Relaxed surfaces of FeCo5Ga4 (P4/mmm)

Miller indices refer to the conventional cell with roughly a = 2.9 Å, c = 14.4 Å. A slab's termination, or an adsorbate's site, needn't be the most stable one. Unless it was free, the lattice is the bulk crystal's, which may come from another functional.

A (110) slab (30 Co, 6 Fe and 24 Ga atoms, net moment 30.3 μB), relaxed in r2SCAN:
60
Lattice="4.0805 0 0 0 13.9817 0 0 0 24.3412" pbc="T T F"
Ga 2.04 2.761 6.902
Ga 2.04 11.22 6.902
Ga 2.04 5.585 6.984
Ga 2.04 8.396 6.984
Co 0 1.381 7.129
Co 0 4.18 7.08
Co 0 6.991 7.095
Co 0 9.802 7.08
Co 0 12.601 7.129
Fe 2.04 0 7.151
Fe 0 0 9.104
Co 2.04 1.357 9.119
Ga 0 2.801 9.109
Co 2.04 4.179 9.146
Ga 0 5.59 9.096
Ga 0 8.391 9.096
Co 2.04 9.803 9.146
Ga 0 11.18 9.109
Co 2.04 12.625 9.119
Co 2.04 6.991 9.156
Co 0 1.358 11.148
Co 0 12.624 11.148
Fe 2.04 0 11.152
Ga 2.04 2.778 11.16
Co 0 4.196 11.16
Ga 2.04 5.589 11.154
Co 0 6.991 11.157
Ga 2.04 8.393 11.154
Co 0 9.786 11.16
Ga 2.04 11.204 11.16
Fe 0 0 13.189
Co 2.04 1.358 13.193
Ga 0 2.778 13.181
Co 2.04 4.196 13.181
Ga 0 5.589 13.187
Co 2.04 6.991 13.184
Ga 0 8.393 13.187
Co 2.04 9.786 13.181
Ga 0 11.204 13.181
Co 2.04 12.624 13.193
Fe 2.04 0 15.237
Co 0 1.357 15.222
Ga 2.04 2.801 15.232
Co 0 4.179 15.195
Ga 2.04 5.59 15.245
Co 0 6.991 15.185
Ga 2.04 8.391 15.245
Co 0 9.803 15.195
Ga 2.04 11.18 15.232
Co 0 12.625 15.222
Fe 0 0 17.19
Co 2.04 1.381 17.212
Co 2.04 6.991 17.246
Co 2.04 12.601 17.212
Co 2.04 4.18 17.261
Co 2.04 9.802 17.261
Ga 0 2.761 17.44
Ga 0 5.585 17.357
Ga 0 8.396 17.357
Ga 0 11.22 17.44

A (105) slab (30 Co, 6 Fe and 24 Ga atoms, net moment 30.1 μB), relaxed in r2SCAN:
60
Lattice="2.8853 0 0 0 20.0902 0 0 0 24.2415" pbc="T T F"
Ga 0 1.89 6.985
Ga 0 5.885 6.986
Ga 0 9.874 7.008
Ga 0 13.91 6.979
Co 1.443 3.887 7.142
Co 1.443 15.957 7.138
Fe 0 17.964 7.111
Co 1.443 19.931 7.084
Co 1.443 7.879 7.161
Co 1.443 11.887 7.152
Co 1.443 1.888 9.138
Ga 0 3.885 9.115
Ga 0 7.887 9.128
Ga 0 11.897 9.134
Co 1.443 13.935 9.14
Fe 0 15.906 9.064
Co 1.443 17.905 9.055
Ga 0 19.966 9.063
Co 1.443 5.89 9.157
Co 1.443 9.898 9.171
Ga 0 1.812 11.114
Co 1.443 3.827 11.132
Ga 0 5.833 11.145
Fe 0 13.868 11.103
Co 1.443 15.849 11.061
Ga 0 17.873 11.077
Co 1.443 19.887 11.086
Co 1.443 7.837 11.15
Ga 0 9.853 11.161
Co 1.443 11.886 11.161
Co 1.443 1.76 13.11
Ga 0 3.774 13.127
Fe 0 11.809 13.138
Co 1.443 13.791 13.08
Ga 0 15.824 13.08
Co 1.443 17.84 13.091
Ga 0 19.844 13.096
Co 1.443 5.79 13.156
Ga 0 7.804 13.164
Co 1.443 9.827 13.181
Ga 0 1.702 15.126
Co 1.443 3.699 15.103
Co 1.443 11.742 15.102
Ga 0 13.779 15.107
Co 1.443 15.779 15.07
Ga 0 17.789 15.114
Co 1.443 19.787 15.085
Ga 0 5.711 15.178
Co 1.443 7.772 15.186
Fe 0 9.771 15.178
Co 1.443 1.7 17.099
Fe 0 7.713 17.13
Co 1.443 9.719 17.103
Co 1.443 13.79 17.09
Co 1.443 17.797 17.08
Co 1.443 5.745 17.158
Ga 0 15.803 17.234
Ga 0 3.697 17.257
Ga 0 11.767 17.262
Ga 0 19.792 17.255

A (111) slab (30 Co, 6 Fe and 24 Ga atoms, net moment 29.2 μB), relaxed in r2SCAN with the first 22 atoms held:
60
Lattice="4.0805 0 0 2.0402 14.1298 0 0 0 26.0507" pbc="T T F"
Co 2.04 3.556 10.905
Ga 4.08 4.943 11.108
Co 2.04 6.328 11.31
Ga 4.08 7.714 11.512
Co 2.04 9.101 11.714
Ga 4.08 10.491 11.917
Co 2.04 11.905 12.124
Fe 4.08 13.246 12.319
Co 4.08 0.458 12.515
Ga 2.04 1.871 12.721
Co 4.08 3.262 12.924
Ga 2.04 4.649 13.127
Co 4.08 6.034 13.329
Ga 2.04 7.419 13.531
Co 4.08 8.806 13.733
Ga 2.04 10.196 13.936
Co 4.08 11.61 14.142
Fe 2.04 12.951 14.338
Co 2.04 0.163 14.534
Ga 4.08 1.577 14.74
Co 2.04 2.967 14.943
Ga 4.08 4.354 15.145
Ga 4.08 5.507 7.155
Co 2.04 6.96 7.363
Ga 4.08 8.335 7.37
Co 2.04 9.717 7.68
Ga 4.08 11.15 7.705
Co 2.04 12.477 8.142
Fe 4.08 13.839 8.349
Co 4.08 1.084 8.534
Ga 2.04 2.476 8.459
Co 4.08 3.808 8.907
Ga 2.04 5.195 9.031
Co 4.08 6.625 9.357
Ga 2.04 8.018 9.502
Co 4.08 9.408 9.712
Ga 2.04 10.783 9.895
Co 4.08 12.206 10.106
Fe 2.04 13.551 10.29
Co 2.04 0.759 10.499
Ga 4.08 2.166 10.715
Co 2.04 5.736 15.323
Ga 4.08 7.135 15.564
Co 2.04 8.531 15.715
Ga 4.08 9.89 15.951
Co 2.04 11.313 16.152
Fe 4.08 12.644 16.358
Co 2.04 13.984 16.548
Ga 2.04 1.252 16.661
Co 4.08 2.682 17.092
Ga 2.04 4.134 17.258
Co 4.08 5.487 17.351
Ga 2.04 6.872 17.665
Co 4.08 8.252 17.758
Co 4.08 11.004 18.107
Ga 2.04 9.619 18.163
Fe 2.04 12.348 18.316
Co 4.08 13.714 18.494
Co 2.04 2.219 18.805
Ga 4.08 0.857 18.963

A (001) slab (10 Co, 2 Fe and 8 Ga atoms, net moment 11.1 μB), relaxed in r2SCAN with the first 10 atoms held:
20
Lattice="4.0805 0 0 0 4.0805 0 0 0 28.1217" pbc="T T F"
Co 2.04 0 11.272
Co 0 2.04 11.272
Ga 0 0 12.677
Ga 2.04 2.04 12.677
Co 2.04 0 14.105
Co 0 2.04 14.105
Fe 0 0 15.461
Fe 2.04 2.04 15.461
Co 2.04 0 16.816
Co 0 2.04 16.816
Ga 0 0 7.227
Co 2.04 0 8.491
Co 0 2.04 8.491
Ga 2.04 2.04 9.763
Ga 0 0 9.905
Ga 2.04 2.04 18.199
Ga 0 0 18.354
Co 2.04 0 19.594
Co 0 2.04 19.594
Ga 2.04 2.04 20.857
